Relaxed surfaces of IrBa4O7 (Pc)

Miller indices refer to the conventional cell with roughly a = 7.3 Å, b = 6.1 Å, c = 10.5 Å, beta = 118.7°. A slab's termination, or an adsorbate's site, needn't be the most stable one. Unless it was free, the lattice is the bulk crystal's, which may come from another functional.

A (010) slab with H added as an adsorbate (16 Ba, 1 H, 4 Ir and 28 O atoms, net moment 1 μB), relaxed in r2SCAN with the first 14 atoms held:
49
Lattice="7.3254 0 0 2.2889 9.2356 0 0 0 27.7005" pbc="T T F"
O 0.428 1.351 6.82
O 8.95 7.944 6.901
Ba 2.694 1.897 7.848
Ir 7.304 0.018 8.068
O 4.102 8.541 8.078
Ba 6.516 3.315 8.224
O 5.512 0.847 8.297
Ba 3.032 5.97 8.279
Ba 6.586 7.858 8.262
O 1.485 4.07 8.514
O 0.672 1.251 9.513
O 5.449 5.752 9.542
O 9.077 7.933 9.504
O 4.2 3.329 9.654
Ba 1.744 3.095 11.003
O 6.583 3.78 11.026
Ir 4.811 4.591 10.991
O 3.084 5.505 11.02
O 6.334 8.482 10.976
Ba 5.74 1.061 11.132
Ba 7.753 6.367 11.095
Ba 3.881 8.213 11.205
O 4.17 3.33 12.312
O 5.449 5.779 12.399
O 0.618 1.176 12.779
O 9.016 7.889 12.98
Ba 2.871 1.809 14.016
Ba 6.417 3.496 13.997
Ba 6.567 7.659 14.039
Ba 3.245 5.682 14.076
O 5.446 0.863 14.213
O 1.486 3.973 14.308
O 4.126 8.433 14.283
Ir 9.564 9.227 14.26
O 0.601 1.2 15.654
O 4.262 3.423 15.662
O 5.508 6.022 15.783
O 8.768 8.055 15.757
Ba 5.562 1.43 16.882
Ba 1.775 3.282 16.896
O 2.971 5.523 16.926
Ba 3.902 7.921 16.881
O 6.6 3.932 17.138
Ir 4.774 4.683 17.151
Ba 7.544 6.489 17.437
O 6.302 8.843 17.914
O 4.105 3.352 18.269
O 5.2 5.961 18.438
H 6.024 8.868 18.836

A (010) slab with H added as an adsorbate (16 Ba, 1 H, 4 Ir and 28 O atoms, net moment 0.9 μB), relaxed in r2SCAN with the first 14 atoms held:
49
Lattice="7.3254 0 0 2.2889 9.2356 0 0 0 27.7005" pbc="T T F"
O 0.428 1.351 6.82
O 8.95 7.944 6.901
Ba 2.694 1.897 7.848
Ir 7.304 0.018 8.068
O 4.102 8.541 8.078
Ba 6.516 3.315 8.224
O 5.512 0.847 8.297
Ba 3.032 5.97 8.279
Ba 6.586 7.858 8.262
O 1.485 4.07 8.514
O 0.672 1.251 9.513
O 5.449 5.752 9.542
O 9.077 7.933 9.504
O 4.2 3.329 9.654
O 6.311 8.528 10.865
Ba 1.753 3.111 11
O 6.58 3.785 11.049
Ir 4.804 4.597 10.991
O 3.072 5.502 11.011
Ba 5.735 1.055 11.103
Ba 7.724 6.413 11.143
Ba 3.888 8.187 11.165
O 4.16 3.327 12.321
O 5.423 5.801 12.399
O 0.642 1.155 12.79
O 8.985 7.912 12.918
Ba 6.404 3.535 13.952
O 5.566 0.882 14.148
Ba 2.911 1.791 14.068
Ba 3.242 5.69 14.098
Ba 6.569 7.709 14.229
O 4.056 8.413 14.241
Ir 9.607 9.225 14.22
O 1.488 3.963 14.313
O 0.6 1.234 15.641
O 8.961 8.044 15.618
O 4.296 3.32 15.72
O 5.682 5.761 15.771
O 6.241 8.757 16.703
O 2.997 5.573 16.82
Ba 5.516 1.383 16.865
Ba 1.819 3.32 16.877
Ba 3.943 8.039 17.042
Ir 4.724 4.727 17.189
Ba 7.459 6.68 17.476
O 6.66 3.927 17.741
O 4.019 3.446 18.346
O 5.19 6.144 18.411
H 6.465 3.96 18.687

A (010) slab with H added as an adsorbate (16 Ba, 1 H, 4 Ir and 28 O atoms, net moment 1 μB), relaxed in r2SCAN with the first 14 atoms held:
49
Lattice="7.3254 0 0 2.2889 9.2356 0 0 0 27.7005" pbc="T T F"
O 0.428 1.351 6.82
O 8.95 7.944 6.901
Ba 2.694 1.897 7.848
Ir 7.304 0.018 8.068
O 4.102 8.541 8.078
Ba 6.516 3.315 8.224
O 5.512 0.847 8.297
Ba 3.032 5.97 8.279
Ba 6.586 7.858 8.262
O 1.485 4.07 8.514
O 0.672 1.251 9.513
O 5.449 5.752 9.542
O 9.077 7.933 9.504
O 4.2 3.329 9.654
O 6.318 8.523 10.883
Ba 1.758 3.108 11.015
O 6.587 3.783 11.033
Ir 4.814 4.588 10.998
O 3.081 5.495 11.022
Ba 5.737 1.061 11.099
Ba 7.726 6.395 11.126
Ba 3.894 8.175 11.158
O 4.184 3.312 12.32
O 5.437 5.783 12.411
O 0.62 1.169 12.79
O 8.986 7.921 12.869
Ba 6.419 3.537 14.02
Ba 2.913 1.782 14.059
Ba 3.205 5.679 14.089
O 4.072 8.397 14.142
O 5.589 0.867 14.161
O 1.502 3.914 14.223
Ba 6.564 7.732 14.176
Ir 2.293 9.202 14.187
O 9.007 7.949 15.538
O 0.65 1.129 15.639
O 4.247 3.291 15.675
O 5.429 5.91 15.766
O 6.304 8.679 16.68
Ba 5.569 1.349 16.899
Ba 1.767 3.233 16.925
O 2.916 5.483 16.945
Ba 3.993 7.943 16.953
O 6.667 3.911 17.065
Ir 4.761 4.596 17.075
Ba 7.567 6.484 17.301
O 4.18 3.391 18.352
O 5.26 6.014 18.562
H 4.981 5.553 19.36

A (010) slab with H added as an adsorbate (16 Ba, 1 H, 4 Ir and 28 O atoms, net moment 1 μB), relaxed in r2SCAN with the first 14 atoms held:
49
Lattice="7.3254 0 0 2.2889 9.2356 0 0 0 27.7005" pbc="T T F"
O 0.428 1.351 6.82
O 8.95 7.944 6.901
Ba 2.694 1.897 7.848
Ir 7.304 0.018 8.068
O 4.102 8.541 8.078
Ba 6.516 3.315 8.224
O 5.512 0.847 8.297
Ba 3.032 5.97 8.279
Ba 6.586 7.858 8.262
O 1.485 4.07 8.514
O 0.672 1.251 9.513
O 5.449 5.752 9.542
O 9.077 7.933 9.504
O 4.2 3.329 9.654
O 6.318 8.527 10.879
Ba 1.757 3.107 11.016
O 6.588 3.786 11.037
Ir 4.814 4.589 10.998
O 3.079 5.495 11.021
Ba 5.738 1.064 11.099
Ba 7.723 6.398 11.119
Ba 3.896 8.179 11.15
O 4.188 3.319 12.328
O 5.435 5.791 12.399
O 0.627 1.159 12.781
O 8.984 7.92 12.874
Ba 6.422 3.554 14.038
Ba 2.914 1.77 14.057
Ba 3.195 5.694 14.069
O 4.067 8.397 14.149
O 5.594 0.878 14.163
O 1.524 3.883 14.226
Ba 6.562 7.726 14.178
Ir 2.295 9.203 14.186
O 8.995 7.965 15.545
O 0.65 1.128 15.633
O 5.476 5.871 15.639
O 4.259 3.269 15.773
O 6.299 8.658 16.692
Ba 5.589 1.305 16.9
Ba 1.767 3.243 16.917
O 2.92 5.487 16.889
Ir 4.805 4.664 17.046
Ba 3.991 7.908 16.958
O 6.669 3.906 17.069
Ba 7.536 6.473 17.32
O 4.111 3.232 18.442
O 5.218 5.881 18.395
H 4.335 3.64 19.284

A (010) slab (16 Ba, 4 Ir and 28 O atoms), relaxed in r2SCAN with the first 14 atoms held:
48
Lattice="7.3254 0 0 2.2889 9.2356 0 0 0 27.7005" pbc="T T F"
O 0.428 1.351 6.82
O 8.95 7.944 6.901
Ba 2.694 1.897 7.848
Ir 7.304 0.018 8.068
O 4.102 8.541 8.078
Ba 6.516 3.315 8.224
O 5.512 0.847 8.297
Ba 3.032 5.97 8.279
Ba 6.586 7.858 8.262
O 1.485 4.07 8.514
O 0.672 1.251 9.513
O 5.449 5.752 9.542
O 9.077 7.933 9.504
O 4.2 3.329 9.654
O 6.316 8.53 10.87
Ba 1.755 3.106 11.007
O 6.586 3.788 11.04
Ir 4.812 4.592 10.998
O 3.077 5.497 11.02
Ba 5.737 1.064 11.105
Ba 7.724 6.406 11.128
Ba 3.895 8.18 11.159
O 4.178 3.324 12.324
O 5.433 5.795 12.398
O 0.625 1.174 12.801
O 8.983 7.936 12.88
Ba 6.414 3.562 14.038
Ba 2.915 1.79 14.07
Ba 3.22 5.682 14.093
O 5.594 0.879 14.177
Ba 6.56 7.725 14.194
O 4.065 8.404 14.164
Ir 2.291 9.209 14.203
O 1.511 3.91 14.312
O 9.003 7.952 15.55
O 0.64 1.136 15.656
O 4.268 3.316 15.696
O 5.478 5.87 15.688
O 6.29 8.688 16.687
Ba 5.549 1.351 16.917
Ba 1.781 3.24 16.941
O 2.991 5.464 16.906
Ba 3.996 7.934 16.975
O 6.62 3.923 17.123
Ir 4.785 4.635 17.133
Ba 7.499 6.515 17.354
O 4.143 3.325 18.3
O 5.232 5.966 18.383
